Relaxed structures: amorphous Si54Y25B13Al8 oxynitride with 25% N

A learned potential made each cell by melting and quenching, and DFT then relaxed it at 0 K.

A cell of the glass, with its volume free (Al3B5N15O45Si21Y9), relaxed in r2SCAN+rVV10:
98
Lattice="10.692 0 0 0 10.692 0 0 0 10.692" pbc="T T T"
Si 0.128 0.092 0.033
Si 6.273 1.597 0.079
O 3.502 10.142 0.115
O 9.214 10.614 0.132
N 10.431 4.739 0.207
O 1.657 6.817 0.294
B 7.193 7.111 0.397
Al 7.634 9.879 0.358
N 7.88 5.881 0.477
O 4.46 5.416 0.606
B 1.428 8.182 0.591
O 5.784 3.009 0.673
Si 9.506 6.171 0.69
O 6.553 0.356 1.061
O 0.709 1.143 1.071
O 4.299 7.754 1.076
O 7.503 8.293 1.09
Si 3.668 9.213 1.414
O 2.122 8.63 1.73
Y 0.045 3.048 1.906
O 9.982 6.895 2.052
O 4 1.75 2.632
O 1.821 4.496 2.646
O 8.786 3.116 2.773
Y 2.812 6.471 2.758
N 4.476 9.69 2.765
Si 3.974 0.368 3.541
O 6.154 3.29 3.553
B 2.204 3.593 3.602
Si 4.718 2.642 3.818
O 6.321 6.334 3.837
Y 6.189 8.531 3.836
O 1.3 2.597 3.851
O 10.145 0.711 3.995
Si 7.742 3.032 3.98
Y 9.702 7.745 3.965
O 8.222 9.545 3.954
O 1.345 7.333 4.136
O 2.515 0.136 4.248
N 3.507 3.72 4.295
Al 1.042 1.04 4.62
Si 8.786 0.2 4.76
N 7.654 1.51 4.836
N 4.874 1.169 4.872
O 3.801 6.313 4.933
Si 7.107 5.751 5.108
N 7.978 4.262 5.189
O 8.15 6.988 5.397
O 0.345 9.193 5.364
Si 3.321 4.895 5.521
O 4.958 8.988 5.5
O 1.735 4.979 5.712
Si 1.231 7.819 5.702
Si 6.284 1.393 5.868
B 10.606 10.24 6.222
O 6.053 5.506 6.446
Y 3.406 10.249 6.36
N 9.225 10.446 6.356
N 1.005 0.516 6.506
O 10.345 4.104 6.474
N 0.047 6.887 6.466
O 5.898 2.806 6.625
O 2.511 8.258 6.562
Si 8.767 4.013 6.723
Si 0.612 5.353 6.822
O 6.586 0.286 7.042
Y 4.549 7.335 7.043
N 3.803 4.504 7.141
Si 5.473 4.201 7.326
O 6.702 8.202 7.398
O 8.521 2.716 7.64
Y 8.771 7.439 7.579
O 1.736 2.77 7.719
O 8.419 5.236 7.789
Si 1.357 1.243 8.002
Si 6.248 9.621 8
Si 2.566 4.045 8.324
N 4.608 9.586 8.272
Y 8.738 0.651 8.418
N 1.335 5.258 8.433
O 2.758 0.566 8.504
O 9.797 9.12 8.623
O 5.844 4.253 8.911
O 3.88 6.84 9.073
O 0.257 0.91 9.183
O 7.195 9.917 9.297
Si 4.033 0.004 9.385
B 10.406 8.438 9.614
O 5.079 1.204 9.678
O 3.212 3.587 9.701
Y 8.029 4.102 9.698
N 10.082 7.014 9.785
Si 0.676 5.842 9.915
O 7.642 1.969 9.964
O 6.178 7.213 10.141
Al 4.744 3.972 10.393
Si 4.643 6.791 10.456
N 0.647 9.106 10.53

A cell of the glass, with its volume free (Al3B5N16O47Si22Y10), relaxed in r2SCAN+rVV10:
103
Lattice="10.9727 0 0 0 10.9727 0 0 0 10.9727" pbc="T T T"
O 10.946 5.818 0.06
O 4.724 3.893 0.313
Si 9.81 4.686 0.427
O 6.41 6.884 0.447
O 2.54 4.848 0.57
Si 7.364 0.645 0.776
O 2.285 9.279 0.811
O 8.712 7.859 1.015
N 0.625 1.085 1.092
Y 1.785 6.965 1.099
O 6.577 1.994 1.169
N 8.426 5.084 1.224
Si 10.337 0.006 1.261
O 8.896 0.942 1.334
O 10.559 3.588 1.372
Si 7.707 6.587 1.45
Al 4.13 5.078 1.512
O 6.797 10.349 1.648
Y 4.372 2.14 1.774
O 3.856 6.757 1.844
Si 0.665 2.476 2.002
B 2.619 9.591 2.015
O 2.141 2.904 2.43
Y 8.274 3.054 2.412
O 10.349 10.175 2.667
O 4.455 4.098 2.91
O 7.047 6.604 2.947
O 1.02 7.118 3.087
N 3.101 9.711 3.21
Si 6.884 10.373 3.297
O 10.716 2.467 3.472
O 6.781 1.058 3.644
Y 4.685 7.751 3.599
N 4.075 1.282 4.015
O 5.605 9.66 3.977
O 1.504 0.646 4.091
O 8.383 4.223 4.121
Si 9.682 10.066 4.132
N 8.093 9.659 4.153
Si 2.996 10.962 4.394
Y 3.016 3.442 4.477
Si 1.478 6.636 4.549
O 1.319 5.008 4.565
Al 7.554 5.895 4.607
Si 0.253 1.428 4.707
Si 5.588 1.42 4.754
O 9.923 0.508 4.92
O 9.288 6.449 4.884
O 2.939 7.278 4.936
O 10.513 8.976 4.979
O 5.734 2.95 5.177
Y 10.276 4.329 5.228
O 6.107 7.124 5.235
Si 9.947 7.668 5.746
N 0.615 2.416 6.001
O 0.558 7.062 5.965
Y 6.747 9.169 6.005
N 3.1 10.446 5.985
O 5.962 0.451 6.051
O 7.149 5.088 6.197
O 3.549 4.24 6.335
Al 6.629 3.48 6.581
N 8.771 8.051 6.896
Y 2.526 8.453 6.925
B 6.896 0.715 7.105
N 7.533 1.995 7.121
Y 5.408 6.163 7.088
B 8.872 2.15 7.418
O 9.361 3.546 7.356
Si 3.033 0.297 7.488
Si 0.435 1.649 7.537
O 3.231 6.483 7.46
O 4.952 8.508 7.469
O 3.701 1.843 7.564
O 9.8 1.215 7.723
Si 3.894 3.465 7.691
O 5.478 3.889 7.88
N 7.16 10.534 7.861
N 1.409 0.405 8.041
O 10.899 5.393 8.31
Si 8.481 7.815 8.481
Si 10.33 3.915 8.636
B 4.659 9.251 8.648
O 0.539 2.838 8.709
N 3.584 10.169 8.698
O 7.023 6.999 8.795
N 3.05 4.259 8.998
Si 3.032 6.015 8.979
B 7.536 10.414 9.175
Si 0.201 6.495 9.493
N 9.826 7.516 9.486
O 4.585 6.363 9.585
N 1.787 7.009 9.592
O 8.135 9.145 9.582
O 5.343 8.842 9.829
O 9.459 3.95 9.981
Si 5.847 7.31 9.986
O 7.376 0.344 10.183
Y 1.741 0.094 10.273
Si 3.233 3.664 10.566
Si 9.405 8.652 10.733
O 3.023 2.061 10.815
N 10.442 9.898 10.956

A cell of the glass, with its volume free (Al4B5N15O46Si20Y10), relaxed in r2SCAN+rVV10:
100
Lattice="10.8219 0 0 0 10.8219 0 0 0 10.8219" pbc="T T T"
B 8.316 8.455 0.039
O 7.729 1.555 0.344
O 3.915 5.471 0.487
Si 8.218 0.032 0.735
Y 9.535 2.782 1.042
N 1.303 9.68 1.144
O 9.09 8.183 1.191
Al 5.4 10.732 1.238
O 5.368 1.654 1.514
O 9.519 0.479 1.61
O 4.107 9.789 1.731
O 7.033 10.133 1.678
Al 0.029 8.252 1.763
Al 3.588 4.847 2.104
O 8.337 3.948 2.217
Si 2.615 9.709 2.244
O 2.372 3.615 2.353
N 1.058 6.785 2.446
O 0.098 2.501 2.719
Si 5.329 2.41 2.949
O 5.033 3.993 2.88
B 2.382 7.126 2.997
O 7.039 6.156 3.057
Y 7.943 8.269 3.141
O 2.251 0.203 3.232
O 9.538 6.109 3.244
Si 8.241 5.123 3.261
O 2.559 8.491 3.292
Y 10.695 0.345 3.441
N 3.36 6.171 3.353
Si 1.308 3.285 3.503
N 10.194 8.962 3.524
O 4.153 1.586 3.731
O 6.726 1.977 3.653
Si 0.279 6.032 3.737
B 2.848 1.285 3.863
Y 5.244 5.974 4.386
N 0.66 4.525 4.494
O 7.321 10.237 4.495
O 6.198 8.009 4.589
O 9.067 1.397 4.685
N 1.894 2.087 4.654
Si 7.466 1.054 4.756
O 8.271 4.576 4.851
Si 10.352 8.395 5.124
O 0.471 6.983 5.159
O 8.818 7.686 5.391
Si 6.356 9.315 5.521
O 4.85 9.88 5.526
O 5.857 4.002 5.771
Y 9.925 3.056 5.871
B 2.214 1.811 6.143
O 3.501 1.08 6.197
O 6.738 1.226 6.163
Si 7.285 4.626 6.219
Y 1.948 5.369 6.363
O 4.064 5.815 6.387
N 10.657 9.514 6.35
N 6.796 6.229 6.733
Si 3.906 10.401 6.687
O 1.173 0.991 6.779
Si 7.955 7.525 6.809
O 2.44 3.051 6.991
N 7.157 9.033 7.033
Y 5.265 2.374 7.11
N 2.597 9.451 7.119
N 8.253 3.736 7.207
Si 1.081 10.221 7.224
Si 5.163 6.28 7.528
O 9.19 1.323 7.573
O 0.142 4.441 7.741
O 1.808 6.963 7.976
O 9.084 7.465 7.98
Y 9.105 10.035 8.043
O 4.903 10.628 7.974
N 4.59 7.732 8.137
Si 2.965 8.128 8.223
Si 8.273 2.467 8.279
Si 2.58 2.745 8.692
O 6.793 2.091 8.803
O 5.302 5.219 8.753
O 0.611 10.082 8.895
N 3.728 1.635 8.958
Y 10.687 6.502 9.067
B 4.532 0.526 9.185
Si 10.781 3.646 9.179
O 3.037 4.225 9.184
O 1.078 2.48 9.289
Y 6.102 8.993 9.269
O 9.326 2.913 9.502
O 2.719 8.805 9.715
Si 4.419 4.642 10.034
N 8.419 9.804 10.219
N 5.387 0.145 10.257
Si 1.263 9.266 10.3
O 10.751 4.714 10.378
O 7.342 7.628 10.445
Al 6.094 1.941 10.536
O 5.343 3.47 10.549
O 0.278 7.982 10.488

A cell of the glass, with its volume free (Al3B5N16O47Si22Y10), relaxed in r2SCAN+rVV10:
103
Lattice="10.9435 0 0 0 10.9435 0 0 0 10.9435" pbc="T T T"
Si 3.635 0.335 0.015
Si 4.508 7.131 0.037
O 5.617 5.86 0.131
Y 10.123 5.058 0.242
Si 7.267 6.173 0.154
N 2.183 10.331 0.194
O 7.369 7.741 0.527
Si 0.596 10.709 0.79
Y 4.839 3.72 0.949
O 0.163 1.307 1.088
O 3.847 1.527 1.233
O 10.117 7.05 1.27
O 7.987 10.547 1.342
O 4.436 7.95 1.444
O 6.709 2.526 1.465
B 0.269 2.605 1.478
O 1.496 3.257 1.514
O 7.885 5.368 1.461
O 10.06 3.313 1.716
O 1.064 5.824 1.739
Y 6.465 9.08 1.956
N 10.878 9.753 2.01
B 0.176 6.857 2.152
Si 1.669 4.526 2.567
O 3.289 4.679 2.81
O 5.763 5.043 2.795
Y 9.258 0.208 2.888
N 5.675 0.436 2.946
Si 4.145 1.295 2.886
Si 6.484 1.994 2.966
Si 7.307 5.652 2.978
Y 3.318 9.041 3.144
B 0.415 9.062 3.116
N 4.933 2.766 3.445
O 7.071 7.204 3.38
N 0.432 7.633 3.395
N 2.871 0.477 3.502
O 7.928 1.929 3.687
O 0.05 1.342 3.786
N 0.684 4.32 3.854
Si 4.624 4.446 3.883
Y 9.62 3.32 4.132
O 8.188 4.89 4.053
O 1.144 9.786 4.094
O 5.281 9.013 4.167
Si 1.39 0.532 4.269
O 2.875 7.497 4.524
O 7.873 10.283 4.49
Al 6.04 10.557 4.525
Si 1.334 7.352 4.92
N 4.839 5.221 5.346
Si 1.159 4.361 5.428
Y 6.038 7.123 5.431
O 2.607 3.797 5.723
O 0.971 5.987 5.808
O 5.593 0.448 5.931
O 10.119 10.013 5.931
N 1.375 0.582 5.977
Si 8.526 10.03 6.008
O 0.972 8.355 6.188
N 0.061 3.339 6.282
O 7.787 8.602 6.268
Si 0.726 9.992 6.554
Al 3.792 4.589 6.743
O 8.782 2.726 6.838
Si 0.769 1.863 6.986
B 9.74 3.763 6.982
N 7.987 0.165 7.173
B 8.089 7.715 7.347
Si 6.263 0.237 7.362
N 7.206 6.634 7.376
N 9.512 4.998 7.561
O 10.505 1.098 7.755
Si 8.918 1.445 7.887
N 4.342 3.247 7.855
Y 0.156 6.68 7.936
O 2.816 5.585 7.999
O 5.467 9.927 8.044
O 1.299 9.967 8.038
O 1.74 2.451 8.134
O 6.915 4.114 8.067
O 9.221 7.973 8.09
Si 7.958 5.359 8.223
O 6.194 1.467 8.395
Si 5.837 3.065 8.571
Si 3.151 2.629 8.875
O 8.627 1.786 9.417
O 3.469 1.257 9.629
Si 2.438 5.291 9.561
Si 5.748 9.511 9.615
O 0.821 5.247 9.681
O 0.446 7.921 9.682
O 5.049 8.026 9.747
Al 1.156 9.502 9.663
O 7.357 9.727 9.738
N 8.312 5.739 9.883
O 3.017 3.818 10.075
O 5.821 3.043 10.182
Y 9.213 8.599 10.365
O 10.663 10.324 10.39
O 3.138 6.355 10.601
Y 7.106 1.043 10.722
N 5.138 10.494 10.87

A cell of the glass, with its volume free (Al3B5N15O45Si21Y9), relaxed in r2SCAN+rVV10:
98
Lattice="10.6239 0 0 0 10.6239 0 0 0 10.6239" pbc="T T T"
N 2.187 0.484 0.23
O 6.337 7.881 0.188
Al 0.484 4.23 0.254
B 1.376 9.936 0.282
Y 7.069 10.114 0.411
O 8.247 5.873 0.495
Y 3.86 4.172 0.645
O 3.826 8.207 0.741
O 8.838 8.456 1.091
Y 8.044 3.705 1.213
O 1.947 5.172 1.229
O 8.954 0.387 1.387
O 0.001 6.809 1.396
Si 9.031 6.846 1.5
N 0.794 9.585 1.622
O 10.144 4.18 1.787
Si 9.731 9.66 1.842
O 6.068 4.369 2.02
O 4.267 6.033 2.211
Si 1.237 6.22 2.225
Si 3.753 7.59 2.25
O 3.96 2.53 2.283
Y 2.262 0.955 2.434
O 6.706 9.64 2.384
O 6.588 1.798 2.502
N 2.12 7.602 2.661
B 1.534 8.937 2.739
O 0.884 2.408 2.907
O 8.745 6.376 3.024
O 4.52 0.195 3.099
Si 5.101 1.763 3.156
Si 5.404 5.285 3.157
Si 0.01 3.694 3.346
O 4.603 8.318 3.399
O 9.455 9.497 3.427
O 8.858 3.168 3.53
Si 5.603 9.587 3.537
O 0.756 5.377 3.585
Y 8.114 0.679 3.731
O 1.725 9.754 3.811
O 6.377 6.346 3.858
O 4.674 4.532 4.372
Si 7.896 6.228 4.396
B 8.102 3.502 4.674
O 5.019 1.9 4.813
N 6.577 9.879 4.873
N 0.28 3.642 5.109
O 7.389 2.453 5.221
Y 10.592 9.464 5.232
O 9.916 0.995 5.312
N 8.194 4.786 5.273
O 8.185 7.513 5.293
Al 0.876 5.528 5.515
O 1.299 7.344 5.489
B 1.651 3.372 5.775
N 2.507 4.478 5.897
Si 7.394 8.823 5.899
Si 4.209 4.637 5.955
Si 5.951 2.184 6.134
Si 10.437 2.299 6.12
O 1.467 2.152 6.42
O 4.592 6.142 6.491
O 8.74 9.528 6.555
Si 1.931 7.975 6.836
N 5.303 3.606 6.869
N 10.213 5.676 6.926
O 3.508 8.473 6.887
Si 8.799 4.699 6.985
N 6.286 8.321 7.137
O 1.174 9.413 7.095
N 9.39 3.015 7.323
Si 4.812 7.506 7.298
N 6.439 1.044 7.359
N 7.486 5.104 8.024
O 1.676 6.97 8.057
Al 6.347 9.923 8.131
B 7.128 1.698 8.439
Si 6.078 4.17 8.37
Si 0.173 6.338 8.389
Y 9.885 9.777 8.569
O 3.027 1.649 8.661
Y 2.96 10.205 8.662
O 9.747 7.532 8.805
Si 9.61 2.298 8.901
O 4.585 7.276 8.913
O 8.316 1.188 9.01
N 0.303 1.281 8.963
O 6.697 2.8 9.122
O 7.778 9.371 9.103
Y 7.655 7.035 9.216
O 5.085 4.669 9.549
N 5.077 9.87 9.5
O 0.375 5.33 9.58
Si 1.782 1.733 9.699
O 1.114 9.246 9.779
O 9.529 3.267 10.201
Si 4.936 8.302 10.157
O 1.852 3.127 10.536

A cell of the glass, with its volume free (Al3B6N15O46Si20Y10), relaxed in r2SCAN+rVV10:
100
Lattice="10.743 0 0 0 10.743 0 0 0 10.743" pbc="T T T"
O 4.358 7.652 0.222
Y 7.112 1.651 0.359
N 6.537 5.149 0.419
O 6.962 9.416 0.433
Y 3.438 1.004 0.543
Si 3.105 8.77 0.532
B 10.364 0.481 0.633
O 0.088 9.925 0.748
N 4.079 3.992 0.753
O 1.795 7.914 1.027
Si 2.466 3.977 1.148
Si 7.967 4.685 1.059
N 9.975 7.373 1.242
N 0.099 1.565 1.327
O 5.295 1.349 1.473
Y 0.041 5.259 1.453
Si 0.346 8.55 1.526
O 8.115 3.176 1.595
Y 4.885 5.82 1.8
O 3.494 9.787 1.774
O 2.309 2.449 1.875
B 8.774 7.192 1.925
Si 7.215 9.516 2.118
O 7.748 0.353 2.203
B 1.166 1.667 2.229
O 8.487 5.739 2.229
O 2.275 5.158 2.275
N 7.847 8.032 2.595
O 3.964 7.377 2.943
O 5.864 9.693 3.091
O 10.567 3.607 3.247
O 0.631 8.723 3.183
Al 4.224 9.069 3.225
O 1.181 1.039 3.421
Y 9.558 1.592 3.39
Y 6.028 1.265 3.571
O 0.022 6.098 3.592
O 5.909 5.546 3.833
Y 2.077 6.823 3.924
O 9.352 10.303 4.006
O 4.893 3.142 4.395
Si 10.635 4.708 4.398
Y 7.849 6.747 4.545
Si 10.366 9.183 4.45
O 7.8 2.413 4.645
O 3.137 9.082 4.615
N 4.298 0.872 4.982
Si 5.32 4.609 5.007
O 9.64 7.868 5.101
B 3.981 2.259 5.155
O 9.131 4.747 5.178
O 1.283 4.817 5.265
Y 1.87 0.632 5.421
O 3.906 5.15 5.648
O 0.019 1.93 5.76
Si 8.068 3.555 5.769
O 0.47 9.649 5.756
N 2.898 2.695 5.937
O 6.65 4.389 5.989
Si 3.339 8.499 6.143
Si 2.544 4.295 6.246
O 2.201 7.287 6.156
O 4.859 7.865 6.249
O 7.491 7.742 6.535
O 6.168 10.073 6.624
Al 4.682 0.238 6.682
Si 6.164 8.52 7.033
O 8.817 3.025 7.109
N 3.134 9.906 7.135
Si 10.207 2.14 7.244
Y 9.805 8.449 7.242
O 4.887 1.576 7.72
O 9.74 0.645 7.832
N 2.076 4.842 7.812
Al 1.849 6.691 7.871
O 9.905 6.421 8.27
O 0.996 8.435 8.297
O 0.534 2.7 8.355
B 4.578 2.453 8.618
O 7.551 5.056 8.623
N 3.229 7.604 8.594
Si 2.499 9.156 8.583
N 5.942 8.38 8.78
O 8.449 9.447 8.882
Si 8.672 0.345 9.006
Si 1.739 3.654 9.046
O 7.279 1.063 9.053
O 5.047 5.802 9.072
Si 8.77 5.93 9.285
Si 4.674 7.347 9.315
N 3.281 2.719 9.361
N 5.512 3.234 9.484
Si 6.227 4.792 9.544
Si 7.302 8.619 9.783
O 8.054 7.225 10.001
N 2.839 9.908 10.05
B 4.259 3.47 10.239
O 9.28 0.666 10.487
N 1.387 4.243 10.611
O 9.166 4.954 10.6
